Relaxed crystal structures

AlN (Pmn21), relaxed in r2SCAN:
{"group": "Pmn2_1", "cell": {"a": 3.11, "b": 10.76, "c": 5.062}, "sites": [["Al", "2a", 0, 0.0373, 0.882], ["N", "2a", 0, 0.0381, 0.5047], ["Al", "2a", 0, 0.2136, 0.523], ["N", "2a", 0, 0.213, 0.9024], ["Al", "2a", 0, 0.5407, 0.0231], ["N", "2a", 0, 0.5411, 0.4014], ["Al", "2a", 0, 0.7084, 0.5234], ["N", "2a", 0, 0.7077, 0.8996]]}
